Relaxed surfaces of Cl3Cu5S2 (P3m1)

Miller indices refer to the conventional cell with roughly a = 3.7 Å, c = 15.7 Å. A slab's termination, or an adsorbate's site, needn't be the most stable one. Unless it was free, the lattice is the bulk crystal's, which may come from another functional.

A (0001) slab (Cl3Cu5S2), relaxed in r2SCAN with the first 3 atoms held:
10
Lattice="3.7307 0 0 -1.8654 3.2309 0 0 0 26.5449" pbc="T T F"
Cu 1.865 1.077 11.088
S 1.865 1.077 13.283
Cu 0 2.154 13.941
Cl 0 0 7.05
Cu 0 2.154 7.718
Cl 0 2.154 10.119
Cu 1.865 1.077 15.716
S 0 2.154 16.386
Cu 0 2.154 18.608
Cl 1.865 1.077 19.46
